Relaxed surfaces of Zn3CdO4 (P-43m)

Miller indices refer to the conventional cell with roughly a = 4.7 Å. A slab's termination, or an adsorbate's site, needn't be the most stable one. Unless it was free, the lattice is the bulk crystal's, which may come from another functional.

A (110) slab (4 Cd, 16 O and 12 Zn atoms), relaxed in r2SCAN+rVV10 with the first 16 atoms held:
32
Lattice="4.6631 0 0 0 6.5947 0 0 0 26.0366" pbc="T T F"
O 1.248 3.297 10.487
Zn 2.332 1.649 10.603
Zn 2.332 4.946 10.603
O 1.248 0 10.719
Zn 0 0 12.252
O 3.415 1.533 12.252
Cd 0 3.297 12.252
O 3.415 5.062 12.252
O 1.248 0 13.785
Zn 2.332 1.649 13.901
Zn 2.332 4.946 13.901
O 1.248 3.297 14.016
Cd 0 0 15.549
O 3.415 1.765 15.549
Zn 0 3.297 15.549
O 3.415 4.83 15.549
O 1.502 0 7.222
O 1.182 3.297 7.353
Zn 2.124 1.71 7.561
Zn 2.124 4.885 7.561
Cd 0.037 0 8.853
Zn 0.007 3.297 8.926
O 3.46 1.762 8.978
O 3.46 4.833 8.978
O 1.231 3.297 17.113
Zn 2.33 1.674 17.226
Zn 2.33 4.921 17.226
O 1.268 0 17.337
Zn 4.423 0 18.55
O 3.444 1.553 18.819
Cd 4.559 3.297 18.821
O 3.444 5.041 18.819

A (110) slab (8 Cd, 32 O and 24 Zn atoms), relaxed in r2SCAN+rVV10:
64
Lattice="6.5947 0 0 0 9.3263 0 0 0 27.5694" pbc="T T F"
O 1.221 3.754 7.652
O 5.373 8.418 7.652
Zn 0.383 2.19 8.053
Zn 6.212 6.853 8.053
Cd 3.604 0.028 8.551
Cd 2.99 4.691 8.551
O 5.32 1.553 8.812
O 1.275 6.216 8.812
O 1.622 0.896 8.963
O 4.972 5.559 8.963
Zn 0.111 4.579 9.06
Zn 6.484 9.242 9.06
Zn 1.785 2.19 10.534
Zn 4.934 2.462 10.499
O 0.134 3.317 10.54
O 3.26 3.473 10.453
Zn 4.81 6.853 10.534
Zn 1.661 7.125 10.499
O 6.46 7.98 10.54
O 3.335 8.136 10.453
O 4.797 1.28 12.085
Zn 3.27 4.623 12.052
O 1.797 5.943 12.085
Zn 3.325 9.286 12.052
Cd 6.542 0.023 12.228
O 1.775 1.173 12.207
Cd 0.053 4.686 12.228
O 4.819 5.836 12.207
O 3.257 3.396 13.608
O 3.338 8.059 13.608
Zn 1.613 2.322 13.808
Zn 4.91 2.322 13.761
Zn 1.685 6.985 13.761
Zn 4.982 6.985 13.808
O 6.554 3.396 13.961
O 0.041 8.059 13.961
Cd 3.245 0.023 15.341
Cd 3.35 4.686 15.341
O 5.073 1.173 15.363
O 1.522 5.836 15.363
O 1.5 1.28 15.484
Zn 6.567 4.623 15.517
O 5.095 5.943 15.484
Zn 0.028 9.286 15.517
Zn 5.082 2.19 17.035
O 3.432 3.317 17.029
Zn 1.512 6.853 17.035
O 3.163 7.98 17.029
Zn 1.637 2.462 17.07
O 6.557 3.473 17.117
Zn 4.958 7.125 17.07
O 0.037 8.136 17.117
Zn 3.408 4.579 18.51
Zn 3.186 9.242 18.51
O 4.92 0.896 18.607
O 1.675 5.559 18.607
O 2.023 1.553 18.757
O 4.572 6.216 18.757
Cd 0.307 0.028 19.019
Cd 6.288 4.691 19.019
Zn 3.68 2.19 19.517
Zn 2.915 6.853 19.517
O 4.519 3.754 19.918
O 2.076 8.418 19.918

A (211) slab (6 Cd, 24 O and 18 Zn atoms), relaxed in r2SCAN+rVV10 with the first 16 atoms held:
48
Lattice="6.5947 0 0 0 8.0768 0 0 0 24.8505" pbc="T T F"
Zn 0 0 10.997
Cd 3.297 0 10.997
O 3.297 2.161 10.997
O 0 1.972 11.131
Zn 1.649 2.692 11.949
Zn 4.946 2.692 11.949
O 1.765 4.664 11.882
O 4.83 4.664 11.882
Cd 0 5.385 12.901
Zn 3.297 5.385 12.901
O 0 7.546 12.901
O 3.297 7.356 13.035
O 1.533 1.972 13.786
O 5.062 1.972 13.786
Zn 1.649 0 13.853
Zn 4.946 0 13.853
O 3.298 7.88 6.642
O 0.001 7.892 6.994
Zn 1.681 0.719 7.135
Zn 4.915 0.718 7.134
Cd 3.298 6.245 7.784
O 1.785 2.332 8.004
O 4.81 2.332 8.003
Zn 0 6.863 8.537
Cd 0 2.776 9.006
Zn 3.298 2.741 9.053
O 0 5.015 9.13
O 3.297 4.782 9.178
O 1.508 7.312 9.916
O 5.085 7.312 9.916
Zn 1.656 5.327 10.113
Zn 4.938 5.327 10.113
Zn 0.021 2.744 14.762
O 3.293 4.84 14.781
Cd 3.273 2.666 14.892
O 0.012 4.722 14.979
O 1.506 7.427 15.749
O 4.673 7.358 15.713
Zn 4.908 5.418 15.809
Zn 1.708 5.477 15.808
Zn 3.01 0.221 16.418
Cd 6.163 0.459 16.591
O 0.598 2.21 16.578
O 3.835 1.801 16.912
Zn 0.146 3.84 17.472
O 5.025 4.555 17.544
Zn 3.403 3.561 17.585
O 1.865 4.631 17.559

A (331) slab (10 Cd, 40 O and 30 Zn atoms), relaxed in r2SCAN+rVV10 with the first 32 atoms held:
80
Lattice="6.5947 0 0 3.2973 14.3728 0 0 0 24.3696" pbc="T T F"
O 6.595 13.723 10.399
O 1.765 6.35 10.475
O 4.83 6.35 10.475
O 3.297 13.67 10.625
Zn 1.649 0.378 10.761
Zn 4.946 0.378 10.761
Zn 3.297 7.565 10.761
Cd 6.595 7.565 10.761
O 3.297 3.889 11.469
O 4.83 10.889 11.544
O 8.359 10.889 11.544
O 6.595 3.835 11.695
Zn 1.649 4.917 11.831
Zn 4.946 4.917 11.831
Zn 3.297 12.103 11.831
Cd 6.595 12.103 11.831
O 3.297 8.427 12.539
O 1.533 1.055 12.614
O 5.062 1.055 12.614
O 6.595 8.374 12.765
Cd 3.297 2.269 12.9
Zn 6.595 2.269 12.9
Zn 4.946 9.456 12.9
Zn 8.243 9.456 12.9
O 3.297 12.966 13.609
O 1.533 5.594 13.684
O 5.062 5.594 13.684
O 6.595 12.913 13.834
Cd 3.297 6.808 13.97
Zn 6.595 6.808 13.97
Zn 4.946 13.995 13.97
Zn 8.243 13.995 13.97
O 3.297 0.055 7.407
O 6.595 0.458 7.377
O 5.018 7.276 7.375
O 8.171 7.276 7.375
Cd 3.297 8.381 7.55
Zn 1.724 0.917 7.836
Zn 4.87 0.917 7.836
Zn 6.595 8.089 7.828
O 3.297 4.615 8.41
O 6.595 4.864 8.404
O 5.034 11.713 8.443
O 8.155 11.713 8.443
Cd 3.297 12.898 8.402
Zn 1.714 5.676 8.464
Zn 4.88 5.676 8.464
Zn 6.595 12.788 8.49
O 6.595 9.246 9.397
O 1.78 1.895 9.531
O 4.814 1.895 9.531
Cd 6.595 3.13 9.542
Zn 3.297 3.147 9.598
O 3.297 9.158 9.598
Zn 4.922 10.266 9.634
Zn 8.267 10.266 9.634
O 6.595 3.1 14.748
O 5.042 10.136 14.805
O 8.147 10.136 14.805
O 3.297 3.09 14.971
Zn 1.627 4.163 15.025
Zn 4.968 4.163 15.025
Zn 6.595 11.329 15.028
Cd 3.297 11.388 15.091
Zn 3.297 1.418 15.798
Zn 4.95 8.564 15.83
Zn 8.24 8.564 15.83
O 1.759 0.306 15.944
O 4.836 0.306 15.944
O 6.595 7.606 15.906
Cd 6.595 1.508 16.118
O 3.297 7.672 16.227
O 1.755 4.792 16.889
O 4.839 4.792 16.889
Zn 3.297 5.809 16.874
O 6.595 12.035 16.887
Zn 5.006 12.982 16.916
Zn 8.183 12.982 16.916
O 3.297 12.319 17.12
Cd 6.595 5.819 17.191

A (210) slab (5 Cd, 20 O and 15 Zn atoms), relaxed in r2SCAN+rVV10 with the first 17 atoms held:
40
Lattice="4.6631 0 0 0 10.4271 0 0 0 25.8498" pbc="T T F"
O 3.415 3.759 10.876
Zn 2.332 0 11.361
Zn 0 5.214 11.361
O 3.415 6.668 11.846
O 1.248 1.527 11.992
Zn 2.332 3.128 12.404
Cd 0 8.342 12.404
O 1.248 4.729 12.815
O 3.415 10.016 12.962
Zn 0 1.043 13.446
Zn 2.332 6.256 13.446
O 3.415 2.497 13.931
O 1.248 7.784 14.078
Cd 0 4.171 14.489
Zn 2.332 9.384 14.489
O 1.248 0.558 14.9
O 3.415 5.845 15.047
O 1.056 9.914 7.722
Zn 2.281 8.644 7.961
Zn 2.025 0.95 8.462
O 1.413 2.658 8.695
O 3.531 7.721 8.798
Zn 4.624 9.252 9.313
Zn 2.056 4.187 9.54
O 3.415 0.352 9.713
O 1.137 5.745 9.882
Cd 4.625 2.093 10.248
Zn 2.339 7.16 10.302
O 1.294 8.879 10.699
Zn 2.275 2.095 15.547
Zn 0.005 7.378 15.507
O 3.471 8.782 15.938
O 1.185 3.653 16.263
Cd 4.505 0.051 16.488
Zn 2.224 5.333 16.543
O 1.261 6.961 17.017
O 3.406 1.717 17.091
Zn 4.283 3.315 17.384
O 3.223 4.683 18.185
Cd 4.476 6.256 18.196
